Relaxed structures: P63/mmc BN(0001) on F-43m InP(111)A

12 cells of BN(0001) on 4 of InP(111)A, with [01-10] along [10-1]; the film is strained by −4.0% and −4.0% in the plane and −2.1% along its normal. The learned potential PET-MAD placed the film on the substrate, for up to three pairs of terminations. DFT then relaxed up to 6 Å on each side of the interface, with the rest of the substrate held and the rest of the film rigid, and the same atoms of each slab alone.

The interface (72 B, 28 In, 72 N and 28 P atoms), relaxed in r2SCAN+rVV10:
200
Lattice="8.3241 0 0 4.162 7.2089 0 0 0 56" pbc="T T F"
In 2.091 1.187 7.184
P 10.403 6.005 8.263
P 4.055 2.339 8.479
P 8.444 2.329 8.471
P 6.247 6.134 8.483
In 6.249 3.601 8.996
In 10.407 3.769 9.406
In 8.472 7.127 9.411
In 12.339 7.119 9.407
P 6.243 3.603 11.691
P 2.084 3.61 11.936
P 4.159 7.205 11.934
P 8.328 7.207 11.937
In 2.081 1.202 12.704
In 6.243 1.202 12.704
In 4.162 4.806 12.704
In 8.324 4.806 12.704
P 2.081 1.202 15.253
P 6.243 1.202 15.253
P 4.162 4.806 15.253
P 8.324 4.806 15.253
In 4.162 2.403 16.102
In 8.324 2.403 16.102
In 6.243 6.007 16.102
In 10.405 6.007 16.102
P 4.162 2.403 18.651
P 8.324 2.403 18.651
P 6.243 6.007 18.651
P 10.405 6.007 18.651
In 0 0 19.501
In 4.162 0 19.501
In 2.081 3.604 19.501
In 6.243 3.604 19.501
P 0 0 22.049
P 4.162 0 22.049
P 2.081 3.604 22.049
P 6.243 3.604 22.049
In 2.081 1.202 22.899
In 6.243 1.202 22.899
In 4.162 4.806 22.899
In 8.324 4.806 22.899
P 2.069 1.206 25.445
P 6.246 1.209 25.439
P 4.159 4.824 25.438
P 8.323 4.815 25.469
In 4.157 2.414 26.245
In 8.316 2.392 26.35
In 6.221 6.023 26.345
In 10.42 6.03 26.346
P 4.156 2.424 28.84
P 8.312 2.139 28.936
P 5.989 6.165 28.928
P 10.692 6.198 28.915
In 6.391 3.714 29.029
In 10.255 3.729 29.074
In 8.337 7.051 29.077
N 4.129 0.116 31.915
N 10.37 3.722 31.922
B 3.419 1.324 32.044
N 2.016 1.3 32.093
N 8.261 4.908 32.105
B 9.666 4.928 32.085
B 9.656 2.513 32.158
B 7.573 6.122 32.164
B 5.503 0.119 32.284
N 4.117 2.517 32.285
B 3.424 3.727 32.265
N 10.351 6.118 32.36
B 1.343 0.124 32.465
N 8.307 2.529 32.549
B 7.594 3.725 32.467
N 6.223 6.136 32.545
N 6.181 1.306 32.608
B 5.492 2.517 32.556
N 4.098 4.909 32.619
B 11.733 6.125 32.599
N 8.288 0.117 32.75
B 7.589 1.322 32.669
N 6.206 3.722 32.695
B 5.506 4.931 32.659
N 2.16 3.061 35.391
N 8.404 6.665 35.392
N 2.137 0.645 35.535
B 2.854 1.852 35.474
N 8.381 4.248 35.543
B 9.095 5.456 35.494
N 4.249 1.861 35.624
B 9.089 3.047 35.588
B 7.008 6.653 35.584
B 4.94 0.649 35.658
B 2.856 4.253 35.674
N 10.485 5.462 35.671
B 0.775 0.648 35.872
N 8.413 1.862 35.916
B 4.928 3.047 35.936
B 7.017 4.255 35.868
N 6.331 5.469 35.914
N 6.3 0.643 36.004
N 4.219 4.246 36.003
B 11.17 6.651 35.962
B 7.015 1.851 36.051
N 6.322 3.058 36.102
B 4.934 5.455 36.059
N 4.241 6.664 36.123
N 0.742 0.686 39.143
B 2.129 0.686 39.143
N 4.904 0.686 39.143
B 6.291 0.686 39.143
N 2.823 1.888 39.143
B 4.21 1.888 39.143
N 6.985 1.888 39.143
B 8.372 1.888 39.143
B 2.129 3.09 39.143
N 4.904 3.089 39.143
B 6.291 3.09 39.143
N 9.066 3.089 39.143
N 2.823 4.291 39.143
B 4.21 4.291 39.143
N 6.985 4.291 39.143
B 8.372 4.291 39.143
N 4.904 5.492 39.143
B 6.291 5.492 39.143
N 9.066 5.492 39.143
B 10.453 5.492 39.143
B 4.21 6.694 39.143
N 6.985 6.694 39.143
B 8.372 6.694 39.143
N 11.147 6.694 39.143
B 0.74 0.688 42.312
N 2.128 0.687 42.312
B 4.902 0.688 42.312
N 6.29 0.687 42.312
B 2.821 1.889 42.312
N 4.209 1.889 42.312
B 6.983 1.889 42.312
N 8.371 1.889 42.312
N 2.128 3.09 42.312
B 4.902 3.09 42.312
N 6.29 3.09 42.312
B 9.064 3.09 42.312
B 2.821 4.292 42.312
N 4.209 4.292 42.312
B 6.983 4.292 42.312
N 8.371 4.292 42.312
B 4.902 5.493 42.312
N 6.29 5.493 42.312
B 9.064 5.493 42.312
N 10.452 5.493 42.312
N 4.209 6.695 42.312
B 6.983 6.695 42.312
N 8.371 6.695 42.312
B 11.145 6.695 42.312
N 0.744 0.663 45.553
B 2.132 0.663 45.553
N 4.906 0.663 45.553
B 6.294 0.663 45.553
N 2.825 1.864 45.553
B 4.213 1.865 45.553
N 6.987 1.864 45.553
B 8.375 1.865 45.553
B 2.132 3.066 45.553
N 4.906 3.066 45.553
B 6.294 3.066 45.553
N 9.069 3.066 45.553
N 2.825 4.267 45.553
B 4.213 4.267 45.553
N 6.987 4.267 45.553
B 8.375 4.267 45.553
N 4.906 5.468 45.553
B 6.294 5.469 45.553
N 9.068 5.468 45.553
B 10.456 5.469 45.553
B 4.213 6.67 45.553
N 6.987 6.67 45.553
B 8.375 6.67 45.553
N 11.149 6.67 45.553
B 0.742 0.688 48.82
N 2.13 0.688 48.816
B 4.904 0.688 48.82
N 6.292 0.688 48.816
B 2.824 1.889 48.82
N 4.211 1.889 48.816
B 6.986 1.889 48.82
N 8.373 1.889 48.816
N 2.13 3.091 48.816
B 4.904 3.091 48.82
N 6.292 3.091 48.816
B 9.067 3.091 48.82
B 2.824 4.292 48.82
N 4.211 4.292 48.816
B 6.986 4.292 48.82
N 8.373 4.292 48.816
B 4.904 5.494 48.82
N 6.292 5.493 48.816
B 9.067 5.494 48.82
N 10.454 5.493 48.816
N 4.211 6.695 48.816
B 6.986 6.695 48.82
N 8.373 6.695 48.816
B 11.148 6.695 48.82

The strained slab of P63/mmc BN(0001) alone (72 B and 72 N atoms), relaxed in r2SCAN+rVV10:
144
Lattice="8.3241 0 0 4.162 7.2089 0 0 0 30.24" pbc="T T F"
N 3.925 0.036 6.699
N 10.169 3.641 6.7
B 3.228 1.242 6.778
B 9.471 4.846 6.779
N 1.823 1.226 6.875
N 3.942 2.448 6.905
B 9.465 2.442 6.93
N 8.066 4.831 6.875
B 7.383 6.047 6.93
N 10.185 6.053 6.905
B 5.311 0.045 6.954
B 3.23 3.649 6.955
B 1.152 0.049 7.244
B 7.394 3.653 7.243
N 5.985 1.226 7.319
B 5.299 2.441 7.268
N 8.103 2.449 7.286
N 3.904 4.83 7.319
B 11.542 6.046 7.268
N 6.022 6.053 7.286
B 7.389 1.243 7.415
B 5.308 4.848 7.414
N 8.087 0.036 7.498
N 6.006 3.641 7.498
N 2.143 2.995 10.121
N 8.387 6.599 10.12
B 2.839 1.787 10.206
B 9.083 5.391 10.205
N 2.127 0.581 10.297
N 4.238 1.8 10.325
B 9.077 2.983 10.341
N 8.37 4.185 10.297
N 10.481 5.405 10.325
B 6.996 6.587 10.34
B 4.928 0.587 10.36
B 2.847 4.192 10.36
B 0.764 0.586 10.629
B 7.006 4.19 10.629
N 6.287 0.58 10.704
N 8.403 1.801 10.678
B 4.916 2.985 10.651
N 4.207 4.185 10.704
N 6.321 5.405 10.678
B 11.16 6.589 10.65
B 7.001 1.788 10.792
B 4.921 5.392 10.791
N 6.306 2.994 10.852
N 4.226 6.598 10.852
N 0.724 0.662 13.88
B 2.111 0.662 13.881
N 4.886 0.662 13.88
B 6.273 0.662 13.881
N 2.805 1.864 13.88
B 4.192 1.864 13.881
N 6.967 1.864 13.88
B 8.354 1.864 13.881
B 2.111 3.066 13.881
N 4.886 3.065 13.88
B 6.273 3.066 13.881
N 9.048 3.065 13.88
N 2.805 4.267 13.88
B 4.192 4.267 13.881
N 6.967 4.267 13.88
B 8.354 4.267 13.881
N 4.886 5.468 13.88
B 6.273 5.468 13.881
N 9.048 5.468 13.88
B 10.435 5.468 13.881
B 4.192 6.67 13.881
N 6.967 6.67 13.88
B 8.354 6.67 13.881
N 11.129 6.67 13.88
B 0.722 0.663 17.049
N 2.11 0.663 17.049
B 4.884 0.663 17.049
N 6.272 0.663 17.049
B 2.803 1.865 17.049
N 4.191 1.865 17.049
B 6.965 1.865 17.049
N 8.353 1.865 17.049
N 2.11 3.066 17.049
B 4.884 3.066 17.049
N 6.272 3.066 17.049
B 9.046 3.066 17.049
B 2.803 4.268 17.049
N 4.191 4.268 17.049
B 6.965 4.268 17.049
N 8.353 4.268 17.049
B 4.884 5.469 17.049
N 6.272 5.469 17.049
B 9.046 5.469 17.049
N 10.434 5.469 17.049
N 4.191 6.671 17.049
B 6.965 6.671 17.049
N 8.353 6.671 17.049
B 11.127 6.671 17.049
N 0.726 0.639 20.291
B 2.114 0.639 20.291
N 4.888 0.639 20.291
B 6.276 0.639 20.291
N 2.807 1.84 20.291
B 4.195 1.841 20.291
N 6.969 1.84 20.291
B 8.357 1.841 20.291
B 2.114 3.042 20.291
N 4.888 3.042 20.291
B 6.276 3.042 20.291
N 9.05 3.042 20.291
N 2.807 4.243 20.291
B 4.195 4.243 20.291
N 6.97 4.243 20.291
B 8.357 4.243 20.291
N 4.888 5.444 20.291
B 6.276 5.445 20.291
N 9.051 5.444 20.291
B 10.438 5.445 20.291
B 4.195 6.646 20.291
N 6.969 6.646 20.291
B 8.357 6.646 20.291
N 11.131 6.646 20.291
B 0.725 0.664 23.558
N 2.112 0.663 23.554
B 4.886 0.664 23.558
N 6.274 0.663 23.554
B 2.805 1.865 23.558
N 4.193 1.865 23.554
B 6.968 1.865 23.558
N 8.355 1.865 23.554
N 2.112 3.067 23.554
B 4.886 3.067 23.558
N 6.274 3.067 23.554
B 9.049 3.067 23.558
B 2.805 4.268 23.558
N 4.193 4.268 23.554
B 6.968 4.268 23.558
N 8.355 4.268 23.554
B 4.886 5.47 23.558
N 6.274 5.469 23.554
B 9.049 5.47 23.558
N 10.436 5.469 23.554
N 4.193 6.671 23.554
B 6.968 6.671 23.558
N 8.355 6.671 23.554
B 11.13 6.671 23.558
